Relaxed structures: Pnma MoO3(100) on Pm-3m CsPbBr3(100)

5 cells of MoO3(100) on 2 of CsPbBr3(100), with [012] along [011]; the film is strained by +0.9% and −4.7% in the plane and +1.0% along its normal. The learned potential PET-MAD placed the film on the substrate, for up to three pairs of terminations. DFT then relaxed up to 6 Å on each side of the interface, with the rest of the substrate held and the rest of the film rigid, and the same atoms of each slab alone.

The interface (24 Br, 8 Cs, 30 Mo, 90 O and 8 Pb atoms), relaxed in r2SCAN+rVV10:
160
Lattice="5.8804 5.8804 0 -5.8804 5.8804 0 0 0 57.6" pbc="T T F"
Pb 2.93 2.936 7.059
Pb 2.93 8.816 7.059
Br -0.008 2.933 7.425
Br -2.949 5.874 7.425
Br 2.932 5.874 7.425
Br -0.008 8.814 7.425
Br 2.932 2.935 9.888
Cs -0.001 5.877 9.907
Br 2.932 8.816 9.888
Cs -0.001 11.757 9.907
Pb -2.94 2.94 12.884
Br 0 2.94 12.884
Pb 2.94 2.94 12.884
Br -2.94 5.88 12.884
Br 2.94 5.88 12.884
Br 0 8.821 12.884
Cs 0 0 15.825
Br -2.94 2.94 15.825
Br 2.94 2.94 15.825
Cs 0 5.88 15.825
Pb -2.94 2.94 18.765
Br 0 2.94 18.765
Pb 2.94 2.94 18.765
Br -2.94 5.88 18.765
Br 2.94 5.88 18.765
Br 0 8.821 18.765
Cs 0 0 21.705
Br -2.94 2.94 21.705
Br 2.94 2.94 21.705
Cs 0 5.88 21.705
Br 2.476 5.827 24.424
Br 0.071 9.356 24.527
Br -2.324 5.823 24.722
Br 0.071 2.34 24.815
Pb 2.987 8.734 24.809
Pb -2.836 8.774 24.78
Cs 0.251 5.549 27.321
Br 2.768 8.556 27.611
Br -2.71 9.046 27.571
Cs 0.125 11.552 27.597
O 3.822 5.436 30.236
O 0.157 6.51 30.24
O -0.879 2.998 30.26
O -3.431 7.583 30.291
O 1.313 10.225 30.259
Mo -0.959 3.06 31.93
Mo 3.747 5.424 31.909
Mo 0.205 6.588 31.916
Mo -3.333 7.75 31.95
Mo 1.379 10.141 31.932
O 3.118 3.584 32.134
O 0.763 8.291 32.169
O -0.407 4.758 32.251
O -3.938 5.92 32.347
O 4.305 7.115 32.263
O -2.776 3.534 32.391
O 1.934 5.897 32.401
O -1.595 7.066 32.444
O 0.759 2.365 32.487
O -0.429 10.591 32.465
O -0.997 2.974 34.393
O 3.702 5.31 34.382
O 0.184 6.505 34.375
O -3.341 7.687 34.392
O 1.353 10.007 34.387
O 0.16 0.55 34.577
O 1.326 4.09 34.565
O -2.2 5.258 34.562
O 2.516 7.608 34.556
O -1.024 8.784 34.567
Mo 0.718 2.21 34.896
Mo -2.811 3.386 34.898
Mo 1.896 5.741 34.897
Mo -1.628 6.913 34.897
Mo -0.46 10.441 34.896
O 0.736 2.269 36.563
O -2.792 3.445 36.563
O 1.912 5.797 36.563
O -1.616 6.973 36.563
O -0.44 10.502 36.563
O 3.097 3.446 37.136
O -0.431 4.622 37.136
O -3.959 5.798 37.136
O 4.273 6.974 37.136
O 0.745 8.15 37.136
Mo 3.08 3.405 38.806
Mo -0.449 4.581 38.806
Mo -3.977 5.758 38.806
Mo 4.256 6.934 38.806
Mo 0.727 8.11 38.806
O -1.042 2.949 39.139
O 3.663 5.301 39.139
O 0.134 6.477 39.139
O -3.394 7.653 39.139
O 1.31 10.005 39.139
O 0.176 0.641 39.319
O 1.352 4.169 39.319
O -2.176 5.345 39.319
O 2.528 7.697 39.319
O -1 8.873 39.319
O 3.139 3.545 41.245
O -0.39 4.721 41.245
O -3.918 5.897 41.245
O 4.315 7.073 41.245
O 0.786 8.249 41.245
O 0.82 2.418 41.428
O -2.708 3.594 41.428
O 1.996 5.946 41.428
O -1.532 7.122 41.428
O -0.356 10.651 41.428
Mo 0.244 0.779 41.758
Mo 1.42 4.308 41.758
Mo -2.108 5.484 41.758
Mo 2.596 7.836 41.758
Mo -0.932 9.012 41.758
O 0.226 0.732 43.428
O 1.402 4.26 43.428
O -2.126 5.436 43.428
O 2.578 7.788 43.428
O -0.95 8.964 43.428
O -0.944 3.084 44.019
O 3.761 5.436 44.019
O 0.232 6.613 44.019
O -3.296 7.789 44.019
O 1.409 10.141 44.019
Mo -0.93 3.137 45.687
Mo 3.775 5.489 45.687
Mo 0.247 6.666 45.687
Mo -3.282 7.842 45.687
Mo 1.423 10.194 45.687
O 3.143 3.623 46.022
O -0.386 4.8 46.022
O -3.914 5.976 46.022
O 4.319 7.152 46.022
O 0.791 8.328 46.022
O 0.777 2.39 46.188
O -2.752 3.566 46.188
O 1.953 5.918 46.188
O -1.575 7.094 46.188
O -0.399 10.623 46.188
O -0.982 3.008 48.154
O 3.723 5.36 48.154
O 0.194 6.536 48.154
O -3.334 7.712 48.154
O 1.37 10.064 48.154
O 0.153 0.605 48.343
O 1.329 4.134 48.343
O -2.199 5.31 48.343
O 2.505 7.662 48.343
O -1.023 8.838 48.343
Mo 0.762 2.255 48.675
Mo -2.767 3.431 48.675
Mo 1.938 5.783 48.675
Mo -1.591 6.959 48.675
Mo -0.414 10.488 48.675
O 0.788 2.303 50.337
O -2.74 3.479 50.337
O 1.964 5.831 50.337
O -1.564 7.007 50.337
O -0.388 10.535 50.337

The strained slab of Pnma MoO3(100) alone (30 Mo and 90 O atoms), relaxed in r2SCAN+rVV10:
120
Lattice="5.8804 5.8804 0 -5.8804 5.8804 0 0 0 33.6" pbc="T T F"
O -0.969 3.038 6.805
O 3.736 5.393 6.804
O 0.207 6.568 6.804
O -3.321 7.742 6.804
O 1.384 10.095 6.805
Mo -0.957 3.094 8.467
Mo 3.748 5.447 8.466
Mo 0.22 6.623 8.466
Mo -3.309 7.798 8.466
Mo 1.396 10.151 8.467
O 3.057 3.607 8.796
O -0.471 4.783 8.797
O -3.998 5.959 8.799
O 4.235 7.135 8.8
O 0.706 8.311 8.798
O 0.714 2.357 8.982
O -2.814 3.533 8.983
O 1.89 5.884 8.982
O -1.638 7.06 8.982
O -0.462 10.589 8.982
O -1.041 2.975 10.943
O 3.664 5.327 10.943
O 0.135 6.503 10.943
O -3.393 7.679 10.943
O 1.312 10.032 10.943
O 0.081 0.572 11.124
O 1.257 4.101 11.124
O -2.272 5.277 11.124
O 2.433 7.629 11.124
O -1.096 8.805 11.124
Mo 0.721 2.206 11.457
Mo -2.808 3.382 11.457
Mo 1.896 5.734 11.457
Mo -1.632 6.91 11.457
Mo -0.456 10.438 11.457
O 0.742 2.262 13.124
O -2.787 3.438 13.124
O 1.918 5.79 13.124
O -1.611 6.966 13.124
O -0.435 10.494 13.124
O 3.102 3.439 13.697
O -0.426 4.615 13.697
O -3.954 5.791 13.697
O 4.279 6.967 13.697
O 0.75 8.143 13.697
Mo 3.085 3.398 15.367
Mo -0.443 4.574 15.367
Mo -3.972 5.75 15.367
Mo 4.261 6.926 15.367
Mo 0.733 8.102 15.367
O -1.037 2.941 15.7
O 3.668 5.293 15.7
O 0.139 6.469 15.7
O -3.389 7.646 15.7
O 1.315 9.998 15.7
O 0.181 0.633 15.88
O 1.357 4.162 15.88
O -2.171 5.338 15.88
O 2.533 7.69 15.88
O -0.995 8.866 15.88
O 3.144 3.538 17.806
O -0.385 4.714 17.806
O -3.913 5.89 17.806
O 4.32 7.066 17.806
O 0.792 8.242 17.806
O 0.825 2.411 17.988
O -2.703 3.587 17.988
O 2.001 5.939 17.988
O -1.527 7.115 17.988
O -0.351 10.643 17.988
Mo 0.249 0.772 18.319
Mo 1.425 4.3 18.319
Mo -2.103 5.476 18.319
Mo 2.601 7.829 18.319
Mo -0.927 9.005 18.319
O 0.231 0.725 19.989
O 1.407 4.253 19.989
O -2.121 5.429 19.989
O 2.583 7.781 19.989
O -0.945 8.957 19.989
O -0.939 3.077 20.58
O 3.766 5.429 20.58
O 0.238 6.605 20.58
O -3.291 7.781 20.58
O 1.414 10.134 20.58
Mo -0.924 3.13 22.248
Mo 3.78 5.482 22.248
Mo 0.252 6.658 22.248
Mo -3.276 7.834 22.248
Mo 1.428 10.187 22.248
O 3.148 3.616 22.583
O -0.38 4.792 22.583
O -3.909 5.968 22.583
O 4.324 7.144 22.583
O 0.796 8.321 22.583
O 0.782 2.383 22.749
O -2.746 3.559 22.749
O 1.958 5.911 22.749
O -1.57 7.087 22.749
O -0.394 10.615 22.749
O -0.977 3 24.715
O 3.728 5.353 24.715
O 0.199 6.529 24.715
O -3.329 7.705 24.715
O 1.376 10.057 24.715
O 0.158 0.598 24.904
O 1.334 4.126 24.904
O -2.194 5.302 24.904
O 2.51 7.654 24.904
O -1.018 8.831 24.904
Mo 0.767 2.248 25.236
Mo -2.761 3.424 25.236
Mo 1.943 5.776 25.236
Mo -1.585 6.952 25.236
Mo -0.409 10.48 25.236
O 0.794 2.295 26.898
O -2.735 3.471 26.898
O 1.97 5.824 26.898
O -1.559 7 26.898
O -0.383 10.528 26.898

The interface (24 Br, 8 Cs, 30 Mo, 90 O and 8 Pb atoms), relaxed in r2SCAN+rVV10:
160
Lattice="5.8804 5.8804 0 -5.8804 5.8804 0 0 0 57.6" pbc="T T F"
Br 2.912 2.928 7.155
Br 2.912 8.808 7.155
Cs -0.006 5.877 7.806
Cs 5.874 5.877 7.806
Pb 2.93 2.939 10.051
Pb 2.93 8.819 10.051
Br -0.009 2.929 10.249
Br -2.959 5.877 10.245
Br 2.921 5.877 10.245
Br -0.009 8.809 10.249
Cs 0 0 13.125
Br -2.94 2.94 13.125
Br 2.94 2.94 13.125
Cs 0 5.88 13.125
Pb -2.94 2.94 16.065
Br 0 2.94 16.065
Pb 2.94 2.94 16.065
Br -2.94 5.88 16.065
Br 2.94 5.88 16.065
Br 0 8.821 16.065
Cs 0 0 19.005
Br -2.94 2.94 19.005
Br 2.94 2.94 19.005
Cs 0 5.88 19.005
Pb -2.94 2.94 21.945
Br 0 2.94 21.945
Pb 2.94 2.94 21.945
Br -2.94 5.88 21.945
Br 2.94 5.88 21.945
Br 0 8.821 21.945
Br 2.955 3.097 24.855
Cs 5.796 5.875 24.947
Br 2.924 8.662 24.852
Cs 0.116 5.889 24.978
Br -2.946 5.897 27.099
Br -0.009 2.925 27.242
Br 0.016 8.837 27.282
Br 2.987 5.871 27.461
Pb 2.939 2.942 27.757
Pb -2.935 2.997 27.752
O -0.07 0.247 30.268
O 1.197 3.694 30.281
O -2.478 4.795 30.292
O 2.284 7.441 30.285
O -1.388 8.507 30.283
Mo -0.071 0.283 31.933
Mo 1.119 3.802 31.95
Mo -2.431 4.958 31.959
Mo 2.279 7.355 31.959
Mo -1.264 8.517 31.956
O 1.69 5.49 32.213
O -1.857 6.643 32.202
O 0.508 1.952 32.27
O -0.674 10.185 32.251
O -3.019 3.121 32.377
O -0.682 4.248 32.439
O 4.011 6.606 32.442
O 0.469 7.781 32.441
O 2.835 3.082 32.516
O -4.224 5.424 32.458
O -0.098 0.162 34.414
O 1.077 3.702 34.409
O -2.447 4.88 34.403
O 2.247 7.204 34.407
O -1.276 8.387 34.402
O -1.294 2.455 34.588
O 3.417 4.803 34.595
O -0.12 5.981 34.584
O -3.652 7.157 34.595
O 1.062 9.504 34.591
Mo 2.783 2.938 34.921
Mo -0.743 4.116 34.921
Mo -4.275 5.289 34.921
Mo 3.962 6.467 34.921
Mo 0.431 7.641 34.921
O 2.801 2.995 36.588
O -0.727 4.171 36.588
O -4.255 5.347 36.588
O 3.977 6.523 36.588
O 0.449 7.699 36.588
O 0.458 1.819 37.161
O 1.634 5.348 37.161
O -1.895 6.524 37.161
O 2.81 8.876 37.161
O -0.718 10.052 37.161
Mo 0.44 1.779 38.831
Mo 1.616 5.307 38.831
Mo -1.912 6.483 38.831
Mo 2.792 8.835 38.831
Mo -0.736 10.011 38.831
O 1.023 3.674 39.164
O -2.505 4.85 39.164
O 5.727 6.026 39.164
O 2.199 7.202 39.164
O -1.329 8.379 39.164
O -1.288 2.542 39.344
O 3.417 4.895 39.344
O -0.111 6.071 39.344
O -3.64 7.247 39.344
O 1.065 9.599 39.344
O 0.499 1.918 41.27
O -3.029 3.094 41.27
O 1.675 5.447 41.27
O -1.853 6.623 41.27
O -0.677 10.151 41.27
O 2.885 3.144 41.453
O -0.644 4.32 41.453
O -4.172 5.496 41.453
O 4.061 6.672 41.453
O 0.532 7.848 41.453
Mo -1.22 2.681 41.783
Mo 3.485 5.033 41.783
Mo -0.044 6.21 41.783
Mo -3.572 7.386 41.783
Mo 1.132 9.738 41.783
O -1.238 2.634 43.453
O 3.467 4.986 43.453
O -0.062 6.162 43.453
O -3.59 7.338 43.453
O 1.115 9.69 43.453
O -0.055 0.282 44.044
O 1.121 3.81 44.044
O -2.407 4.986 44.044
O 2.297 7.338 44.044
O -1.231 8.514 44.044
Mo -0.041 0.335 45.712
Mo 1.135 3.863 45.712
Mo -2.393 5.039 45.712
Mo 2.311 7.391 45.712
Mo -1.217 8.567 45.712
O 0.503 1.997 46.047
O -3.025 3.173 46.047
O 1.679 5.525 46.047
O -1.849 6.701 46.047
O -0.673 10.23 46.047
O 2.841 3.116 46.213
O -0.687 4.292 46.213
O -4.215 5.468 46.213
O 4.018 6.644 46.213
O 0.489 7.82 46.213
O -0.093 0.205 48.179
O 1.083 3.733 48.179
O -2.445 4.91 48.179
O 2.259 7.262 48.179
O -1.269 8.438 48.179
O -1.31 2.507 48.368
O 3.394 4.859 48.368
O -0.134 6.035 48.368
O -3.663 7.211 48.368
O 1.042 9.564 48.368
Mo 2.826 2.981 48.7
Mo -0.702 4.157 48.7
Mo -4.23 5.333 48.7
Mo 4.003 6.509 48.7
Mo 0.474 7.685 48.7
O 2.853 3.028 50.362
O -0.675 4.204 50.362
O -4.204 5.38 50.362
O 4.029 6.557 50.362
O 0.501 7.733 50.362
